Relaxed structures: P213 RhSi(110) on Cmcm ZrTe5(021)

4 cells of RhSi(110) on 2 of ZrTe5(021), with [1-1-1] along [100]; the film is strained by +3.1% and −2.1% in the plane and +0.0% along its normal. The learned potential PET-MAD placed the film on the substrate, for up to three pairs of terminations. DFT then relaxed up to 6 Å on each side of the interface, with the rest of the substrate held and the rest of the film rigid, and the same atoms of each slab alone.

The interface (64 Rh, 64 Si, 40 Te and 8 Zr atoms), relaxed in r2SCAN+rVV10:
176
Lattice="-8.0318 0 0 2.008 -15.5688 0 0 0 40.32" pbc="T T F"
Te -6.014 -12.298 6.897
Te -1.998 -12.298 6.897
Te -6.019 -2.428 8.118
Te -2.003 -2.428 8.118
Te -4.017 -14.329 8.542
Te -0.001 -14.329 8.542
Zr -4.006 -11.422 8.854
Zr 0.01 -11.422 8.854
Te -6.021 -4.825 9.468
Te -2.005 -4.825 9.468
Te -6.016 -9.386 9.65
Te -2.001 -9.386 9.65
Zr -4.011 -2.783 10.279
Zr 0.005 -2.783 10.279
Te -6.02 -15.348 10.393
Te -2.004 -15.348 10.393
Te -6.014 -11.822 10.974
Te -1.998 -11.822 10.974
Te -6.02 -1.755 12.241
Te -2.004 -1.755 12.241
Te -6.024 -6.386 12.695
Te -2.008 -6.386 12.695
Te -4.016 -4.237 12.862
Te 0 -4.237 12.862
Te -4.016 -8.906 13.327
Te 0 -8.906 13.327
Te -5.824 -14.176 14.839
Te -1.881 -14.496 14.951
Te -6.035 -10.751 15.091
Te -2.015 -10.871 15.154
Zr -2.025 -7.873 15.256
Zr -6.043 -7.825 15.279
Te -7.822 -1.136 15.928
Te -4.016 -5.829 16.033
Te -0.058 -5.82 16.046
Te -3.841 -1.268 16.416
Zr 0.242 -14.762 16.971
Te 0.059 -11.743 17.003
Zr -3.92 -14.744 17.104
Te -3.834 -11.745 17.193
Te -4.022 -8.246 17.403
Te -0.039 -8.223 17.425
Te -5.96 -13.514 18.882
Te -0.946 -1.916 19.003
Te -1.762 -13.864 19.052
Te -6.139 -5.649 19.206
Te -6.206 -1.146 19.472
Te -3.386 -4.899 19.679
Si -1.044 -15.346 21.008
Si -3.577 -11.156 20.975
Si -5.947 -7.515 20.969
Si -0.567 -3.478 21.098
Rh -1.754 -12.597 21.415
Si 1.78 -14.238 21.49
Si -0.763 -10.416 21.526
Rh -4.195 -8.92 21.558
Si -3.231 -6.661 21.605
Rh -6.76 -4.816 21.586
Rh -1.205 -1.078 21.55
Si -5.756 -2.657 21.686
Rh -6.554 -0.375 22.048
Rh 0.929 -12.131 22.245
Rh -1.544 -8.267 22.231
Rh -4.037 -4.34 22.208
Rh 1.091 -9.117 22.341
Rh -4.431 -12.931 22.44
Rh -1.434 -5.196 22.44
Rh -3.956 -1.307 22.499
Si -2.737 -14.51 22.93
Si -5.263 -10.698 22.942
Si 0.272 -6.819 22.921
Si -2.234 -2.89 23.043
Rh -0.28 -14.573 23.116
Rh -2.756 -10.701 23.233
Rh -5.274 -6.797 23.166
Rh 0.291 -2.834 23.249
Si -0.93 -12.281 23.716
Si -3.385 -8.395 23.776
Si -5.902 -4.511 23.82
Si -0.369 -0.552 23.755
Si -6.26 -13.165 24.178
Si -0.759 -9.314 24.187
Si -3.277 -5.44 24.188
Si -5.801 -1.502 24.175
Rh -4.489 -14.754 24.71
Si -3.575 -12.362 24.78
Rh 1.055 -10.777 24.764
Si -6.078 -8.46 24.751
Rh -1.451 -6.91 24.76
Si -0.557 -4.558 24.792
Rh -4.004 -3.066 24.761
Si -3.075 -0.654 24.79
Rh -1.791 -13.947 25.43
Rh -1.302 -2.26 25.446
Rh -4.278 -10.068 25.462
Rh -6.79 -6.189 25.451
Rh 0.864 -14.899 25.75
Rh -1.631 -11.03 25.78
Rh -4.154 -7.135 25.764
Rh -6.684 -3.24 25.802
Rh -5.469 -12.584 26.422
Si 0.078 -12.598 26.413
Si -2.432 -8.706 26.413
Rh 0.053 -8.692 26.422
Si -4.942 -4.814 26.413
Rh -2.458 -4.8 26.422
Si -7.452 -0.921 26.413
Rh -4.967 -0.907 26.422
Si -3.643 -14.173 27.022
Si -6.153 -10.281 27.022
Si -0.631 -6.388 27.022
Si -3.141 -2.496 27.022
Si -1.029 -15.143 27.47
Si -3.538 -11.251 27.47
Si -6.048 -7.359 27.47
Si -0.526 -3.467 27.47
Si 1.697 -14.278 28.059
Rh -1.738 -12.781 28.062
Si -0.813 -10.385 28.059
Rh -4.248 -8.889 28.062
Si -3.323 -6.493 28.059
Rh -6.758 -4.997 28.062
Si -5.833 -2.601 28.059
Rh -1.236 -1.105 28.062
Rh 0.959 -12.02 28.687
Rh -1.551 -8.127 28.687
Rh -4.061 -4.235 28.687
Rh -6.571 -0.343 28.687
Rh -4.419 -12.979 29.032
Rh 1.102 -9.087 29.032
Rh -1.408 -5.195 29.032
Rh -3.917 -1.302 29.032
Si -2.663 -14.556 29.698
Rh -0.229 -14.53 29.694
Si -5.173 -10.664 29.698
Rh -2.739 -10.637 29.694
Si 0.349 -6.772 29.698
Rh -5.249 -6.745 29.694
Si -2.161 -2.88 29.698
Rh 0.273 -2.853 29.694
Si -0.898 -12.27 30.305
Si -3.408 -8.377 30.305
Si -5.918 -4.485 30.305
Si -0.396 -0.593 30.305
Si -6.287 -13.222 30.741
Si -0.765 -9.329 30.741
Si -3.275 -5.437 30.741
Si -5.785 -1.545 30.741
Rh -4.456 -14.715 31.244
Rh 1.066 -10.823 31.244
Rh -1.444 -6.931 31.244
Rh -3.954 -3.039 31.244
Si -3.536 -12.317 31.53
Si -6.046 -8.425 31.53
Si -0.524 -4.533 31.53
Si -3.034 -0.641 31.53
Rh -1.807 -13.994 32.081
Rh -4.317 -10.102 32.081
Rh -6.827 -6.21 32.081
Rh -1.305 -2.318 32.081
Rh 0.94 -14.995 32.24
Rh -1.57 -11.103 32.24
Rh -4.08 -7.21 32.24
Rh -6.59 -3.318 32.24
Si 0.08 -12.72 32.865
Rh -5.557 -12.594 32.938
Si -2.429 -8.828 32.865
Rh -0.035 -8.701 32.938
Si -4.939 -4.936 32.865
Rh -2.545 -4.809 32.938
Si -7.449 -1.044 32.865
Rh -5.055 -0.917 32.938
Si -3.779 -14.212 33.459
Si -6.289 -10.32 33.459
Si -0.767 -6.428 33.459
Si -3.277 -2.536 33.459

The slab of Cmcm ZrTe5(021) alone (40 Te and 8 Zr atoms), relaxed in r2SCAN+rVV10:
48
Lattice="-8.0318 0 0 2.008 -15.5688 0 0 0 25.6" pbc="T T F"
Te -6.014 -12.298 6.71
Te -1.998 -12.298 6.71
Te -6.019 -2.428 7.931
Te -2.003 -2.428 7.931
Te -4.017 -14.329 8.355
Te -0.001 -14.329 8.355
Zr -4.006 -11.422 8.667
Zr 0.01 -11.422 8.667
Te -6.021 -4.825 9.281
Te -2.005 -4.825 9.281
Te -6.016 -9.386 9.463
Te -2.001 -9.386 9.463
Zr -4.011 -2.783 10.093
Zr 0.005 -2.783 10.093
Te -6.02 -15.348 10.206
Te -2.004 -15.348 10.206
Te -6.014 -11.822 10.788
Te -1.998 -11.822 10.788
Te -6.02 -1.755 12.054
Te -2.004 -1.755 12.054
Te -6.024 -6.386 12.508
Te -2.008 -6.386 12.508
Te -4.016 -4.237 12.675
Te 0 -4.237 12.675
Te -4.016 -8.906 13.141
Te 0 -8.906 13.141
Te -6.022 -14.403 14.286
Te -2.007 -14.403 14.286
Te -6.024 -10.785 14.922
Te -2.009 -10.786 14.923
Zr -6.023 -7.831 15.101
Zr -2.007 -7.831 15.101
Te -4.016 -1.299 15.705
Te 0 -1.299 15.705
Te -4.014 -5.809 15.92
Te 0.002 -5.809 15.92
Zr -4.015 -14.834 16.4
Zr 0.001 -14.834 16.4
Te -4.015 -11.857 16.75
Te 0.001 -11.857 16.75
Te -4.014 -8.226 17.237
Te 0.002 -8.226 17.237
Te -6.023 -13.947 18.509
Te -2.007 -13.947 18.508
Te -4.015 -2.879 18.497
Te 0.001 -2.879 18.497
Te -6.023 -0.833 18.923
Te -2.007 -0.834 18.923

The strained slab of P213 RhSi(110) alone (64 Rh and 64 Si atoms), relaxed in r2SCAN+rVV10:
128
Lattice="-8.0318 0 0 2.008 -15.5688 0 0 0 25.6" pbc="T T F"
Si -0.989 -15.075 6.564
Si -3.499 -11.183 6.564
Si -6.009 -7.291 6.564
Si -0.487 -3.399 6.564
Si 1.739 -14.364 7.145
Rh -1.738 -12.777 7.108
Si -0.771 -10.472 7.145
Rh -4.248 -8.885 7.108
Si -3.281 -6.579 7.145
Rh -6.758 -4.992 7.108
Si -5.791 -2.687 7.145
Rh -1.236 -1.1 7.108
Rh 0.925 -12.166 7.792
Rh -1.585 -8.274 7.792
Rh -4.095 -4.382 7.792
Rh -6.604 -0.49 7.792
Rh -4.437 -12.987 7.954
Rh 1.085 -9.095 7.954
Rh -1.425 -5.203 7.954
Rh -3.935 -1.311 7.954
Si -2.768 -14.609 8.44
Si -5.278 -10.716 8.44
Si 0.244 -6.824 8.44
Si -2.266 -2.932 8.44
Rh -0.266 -14.596 8.803
Rh -2.776 -10.704 8.803
Rh -5.286 -6.811 8.803
Rh 0.236 -2.919 8.803
Si -0.916 -12.276 9.304
Si -3.426 -8.383 9.304
Si -5.936 -4.491 9.304
Si -0.414 -0.599 9.304
Si -6.271 -13.203 9.733
Si -0.749 -9.311 9.733
Si -3.259 -5.419 9.733
Si -5.769 -1.527 9.733
Rh -4.481 -14.709 10.328
Si -3.59 -12.368 10.325
Rh 1.041 -10.817 10.328
Si -6.099 -8.476 10.325
Rh -1.469 -6.925 10.328
Si -0.578 -4.583 10.325
Rh -3.979 -3.032 10.328
Si -3.088 -0.691 10.325
Rh -1.78 -13.953 11.021
Rh -4.29 -10.061 11.021
Rh -6.8 -6.169 11.021
Rh -1.278 -2.276 11.021
Rh 0.865 -14.912 11.348
Rh -1.645 -11.02 11.348
Rh -4.155 -7.127 11.348
Rh -6.665 -3.235 11.348
Rh -5.472 -12.585 11.982
Si 0.075 -12.599 11.973
Si -2.435 -8.707 11.973
Rh 0.05 -8.693 11.982
Si -4.945 -4.815 11.973
Rh -2.46 -4.801 11.982
Si -7.455 -0.923 11.973
Rh -4.97 -0.909 11.982
Si -3.645 -14.174 12.582
Si -6.155 -10.282 12.582
Si -0.633 -6.39 12.582
Si -3.143 -2.498 12.582
Si -1.031 -15.145 13.031
Si -3.541 -11.252 13.031
Si -6.051 -7.36 13.031
Si -0.529 -3.468 13.031
Si 1.694 -14.279 13.62
Rh -1.74 -12.783 13.623
Si -0.816 -10.387 13.62
Rh -4.25 -8.89 13.623
Si -3.325 -6.495 13.62
Rh -6.76 -4.998 13.623
Si -5.835 -2.602 13.62
Rh -1.238 -1.106 13.623
Rh 0.956 -12.021 14.248
Rh -1.554 -8.129 14.248
Rh -4.064 -4.236 14.248
Rh -6.574 -0.344 14.248
Rh -4.422 -12.98 14.592
Rh 1.1 -9.088 14.592
Rh -1.41 -5.196 14.592
Rh -3.92 -1.304 14.592
Si -2.666 -14.558 15.259
Rh -0.232 -14.531 15.254
Si -5.176 -10.665 15.259
Rh -2.742 -10.639 15.254
Si 0.346 -6.773 15.259
Rh -5.252 -6.747 15.254
Si -2.164 -2.881 15.259
Rh 0.27 -2.854 15.254
Si -0.901 -12.271 15.866
Si -3.411 -8.379 15.866
Si -5.921 -4.486 15.866
Si -0.399 -0.594 15.866
Si -6.289 -13.223 16.301
Si -0.767 -9.331 16.301
Si -3.277 -5.439 16.301
Si -5.787 -1.546 16.301
Rh -4.459 -14.717 16.805
Rh 1.063 -10.824 16.805
Rh -1.447 -6.932 16.805
Rh -3.957 -3.04 16.805
Si -3.538 -12.319 17.091
Si -6.048 -8.426 17.091
Si -0.527 -4.534 17.091
Si -3.036 -0.642 17.091
Rh -1.81 -13.995 17.641
Rh -4.32 -10.103 17.641
Rh -6.83 -6.211 17.641
Rh -1.308 -2.319 17.641
Rh 0.937 -14.996 17.801
Rh -1.573 -11.104 17.801
Rh -4.082 -7.212 17.801
Rh -6.593 -3.32 17.801
Si 0.078 -12.722 18.426
Si -2.432 -8.829 18.426
Si -4.942 -4.937 18.426
Si -7.452 -1.045 18.426
Rh -5.559 -12.595 18.498
Rh -0.037 -8.703 18.498
Rh -2.547 -4.811 18.498
Rh -5.057 -0.918 18.498
Si -3.782 -14.213 19.019
Si -6.292 -10.321 19.019
Si -0.77 -6.429 19.019
Si -3.28 -2.537 19.019

The interface (64 Rh, 64 Si, 40 Te and 8 Zr atoms), relaxed in r2SCAN+rVV10:
176
Lattice="-8.0318 0 0 2.008 -15.5688 0 0 0 40.32" pbc="T T F"
Te -6.028 -6.191 7.248
Te -2.012 -6.191 7.248
Te -4.017 -8.654 7.664
Te -0.001 -8.654 7.664
Te -4.022 -4.167 7.659
Te -0.006 -4.167 7.659
Te -6.022 -14.434 8.893
Te -2.006 -14.434 8.893
Te -6.028 -10.823 9.432
Te -2.012 -10.823 9.432
Zr -6.02 -7.83 9.763
Zr -2.004 -7.83 9.763
Te -4.016 -1.29 10.206
Te 0 -1.29 10.206
Te -4.012 -5.832 10.517
Te 0.003 -5.832 10.517
Zr -4.014 -14.842 11.027
Zr 0.001 -14.842 11.027
Te -4.016 -11.885 11.254
Te 0 -11.885 11.254
Te -4.015 -8.293 11.885
Te 0.001 -8.293 11.885
Te -6.024 -13.745 12.989
Te -2.008 -13.745 12.989
Te -4.016 -2.845 13.454
Te 0 -2.845 13.454
Te -6.024 -0.696 13.622
Te -2.008 -0.696 13.622
Te -1.917 -5.144 14.519
Te -5.903 -5.32 14.567
Te -0.006 -10.343 15.177
Te -4.2 -12.348 15.447
Te -4.185 -9.495 15.573
Te -0.069 -12.952 16.178
Te 0.469 -6.843 16.289
Zr -3.837 -3.821 16.269
Zr 0.168 -3.913 16.401
Te -5.918 -1.738 16.76
Zr -2.171 -11.008 17.034
Te -3.871 -6.794 16.965
Te -1.92 -1.932 17.106
Zr -6.094 -11.031 17.286
Te -1.955 -8.423 18.361
Te -5.632 -3.831 18.602
Te -5.995 -8.44 18.688
Te -3.961 -12.537 18.777
Te -1.253 -4.733 18.896
Te -0.296 -11.29 19.278
Si -0.012 -6.09 20.645
Si -2.94 -13.85 20.748
Si -5.424 -9.972 20.691
Si -2.492 -1.95 20.651
Si -2.648 -8.972 21.102
Rh -6.192 -7.437 21.12
Rh -1.148 -15.281 21.224
Rh -3.621 -11.33 21.233
Rh -0.715 -3.403 21.165
Si -7.733 -1.226 21.194
Si -0.158 -13.029 21.289
Si -5.17 -5.196 21.25
Rh -0.92 -10.692 21.81
Rh -6.02 -2.981 21.82
Rh 1.532 -14.636 21.888
Rh -3.481 -6.833 21.887
Rh -3.872 -15.518 22.084
Rh -0.851 -7.681 22.149
Rh -3.362 -3.782 22.104
Rh -6.348 -11.593 22.167
Si 0.868 -9.257 22.633
Si -4.2 -1.538 22.6
Si -4.672 -13.211 22.658
Si -1.675 -5.377 22.662
Rh -4.694 -9.266 22.843
Rh -7.224 -5.376 22.793
Rh -2.151 -13.152 22.879
Rh -1.706 -1.485 22.913
Si -0.299 -14.764 23.441
Si -2.791 -10.847 23.428
Si -5.351 -6.971 23.384
Si 0.177 -3.08 23.39
Si -0.18 -11.807 23.837
Si -2.697 -7.902 23.845
Si -5.204 -4.004 23.816
Si -7.725 -0.14 23.847
Si -3.006 -14.853 24.438
Rh 1.614 -13.333 24.446
Si -5.508 -10.942 24.447
Rh -0.903 -9.453 24.407
Si 0.009 -7.051 24.436
Rh -3.424 -5.535 24.441
Si -2.507 -3.179 24.431
Rh -5.916 -1.648 24.417
Rh -3.719 -12.559 25.106
Rh -6.239 -8.653 25.099
Rh -0.713 -4.775 25.095
Rh -3.222 -0.882 25.128
Rh -1.083 -13.523 25.444
Rh -3.594 -9.627 25.435
Rh -6.101 -5.726 25.407
Rh -0.571 -1.853 25.448
Rh -4.9 -15.083 26.082
Si 0.647 -15.097 26.073
Si -1.863 -11.205 26.073
Rh 0.622 -11.191 26.082
Si -4.372 -7.312 26.073
Rh -1.888 -7.298 26.082
Si -6.883 -3.42 26.073
Rh -4.398 -3.406 26.082
Si -5.583 -12.779 26.682
Si -0.061 -8.887 26.682
Si -2.571 -4.995 26.682
Si -5.081 -1.103 26.682
Si -2.969 -13.75 27.131
Si -5.479 -9.857 27.131
Si 0.043 -5.965 27.131
Si -2.467 -2.073 27.131
Rh -1.168 -15.28 27.723
Si -0.243 -12.884 27.719
Rh -3.678 -11.388 27.723
Si -2.753 -8.992 27.719
Rh -6.188 -7.495 27.723
Si -5.263 -5.1 27.719
Rh -0.666 -3.603 27.723
Si -7.773 -1.207 27.719
Rh 1.528 -14.518 28.347
Rh -0.982 -10.626 28.347
Rh -3.492 -6.734 28.347
Rh -6.002 -2.842 28.347
Rh -3.85 -15.478 28.692
Rh -6.36 -11.585 28.692
Rh -0.838 -7.693 28.692
Rh -3.348 -3.801 28.692
Si -4.604 -13.163 29.358
Rh -2.169 -13.136 29.354
Si 0.918 -9.271 29.358
Rh -4.679 -9.244 29.354
Rh -7.189 -5.352 29.354
Si -1.592 -5.378 29.358
Si -4.102 -1.486 29.358
Rh -1.667 -1.459 29.354
Si -0.328 -14.768 29.965
Si -2.838 -10.876 29.965
Si -5.348 -6.984 29.965
Si 0.174 -3.091 29.965
Si -0.195 -11.828 30.401
Si -2.705 -7.936 30.401
Si -5.215 -4.044 30.401
Si -7.725 -0.151 30.401
Rh 1.635 -13.322 30.904
Rh -0.875 -9.43 30.904
Rh -3.384 -5.537 30.904
Rh -5.894 -1.645 30.904
Si -2.966 -14.816 31.191
Si -5.476 -10.924 31.191
Si 0.046 -7.032 31.191
Si -2.464 -3.139 31.191
Rh -3.748 -12.601 31.741
Rh -6.258 -8.708 31.741
Rh -0.736 -4.816 31.741
Rh -3.246 -0.924 31.741
Rh -1 -13.601 31.9
Rh -3.51 -9.709 31.9
Rh -6.02 -5.817 31.9
Rh -0.498 -1.925 31.9
Si 0.65 -15.219 32.525
Si -1.86 -11.327 32.525
Si -4.37 -7.435 32.525
Si -6.88 -3.542 32.525
Rh -4.987 -15.092 32.598
Rh 0.535 -11.2 32.598
Rh -1.975 -7.308 32.598
Rh -4.485 -3.416 32.598
Si -5.719 -12.819 33.119
Si -0.197 -8.926 33.119
Si -2.707 -5.034 33.119
Si -5.217 -1.142 33.119

The slab of Cmcm ZrTe5(021) alone (40 Te and 8 Zr atoms), relaxed in r2SCAN+rVV10:
48
Lattice="-8.0318 0 0 2.008 -15.5688 0 0 0 25.6" pbc="T T F"
Te -6.028 -6.191 6.701
Te -2.012 -6.191 6.701
Te -4.017 -8.654 7.117
Te -0.001 -8.654 7.117
Te -4.022 -4.167 7.112
Te -0.006 -4.167 7.112
Te -6.022 -14.434 8.346
Te -2.006 -14.434 8.346
Te -6.028 -10.823 8.885
Te -2.012 -10.823 8.885
Zr -6.02 -7.83 9.216
Zr -2.004 -7.83 9.216
Te -4.016 -1.29 9.659
Te 0 -1.29 9.659
Te -4.012 -5.832 9.97
Te 0.003 -5.832 9.97
Zr -4.014 -14.842 10.48
Zr 0.001 -14.842 10.48
Te -4.016 -11.885 10.707
Te 0 -11.885 10.707
Te -4.015 -8.293 11.338
Te 0.001 -8.293 11.338
Te -6.024 -13.745 12.442
Te -2.008 -13.745 12.442
Te -4.016 -2.845 12.908
Te 0 -2.845 12.908
Te -6.024 -0.696 13.075
Te -2.008 -0.696 13.075
Te -6.022 -5.341 13.602
Te -2.006 -5.341 13.602
Te -4.016 -10.767 14.856
Te -0.001 -10.764 14.856
Te -4.015 -7.243 15.454
Te 0 -7.244 15.455
Zr -4.014 -4.254 15.532
Zr 0.002 -4.254 15.532
Te -4.016 -13.232 16.091
Te 0 -13.231 16.088
Te -6.021 -2.213 16.315
Te -2.005 -2.213 16.315
Zr -6.024 -11.21 16.99
Zr -2.008 -11.21 16.99
Te -6.024 -8.286 17.309
Te -2.01 -8.286 17.309
Te -6.021 -4.592 17.688
Te -2.005 -4.592 17.688
Te -4.017 -10.427 18.956
Te -0.001 -10.428 18.956
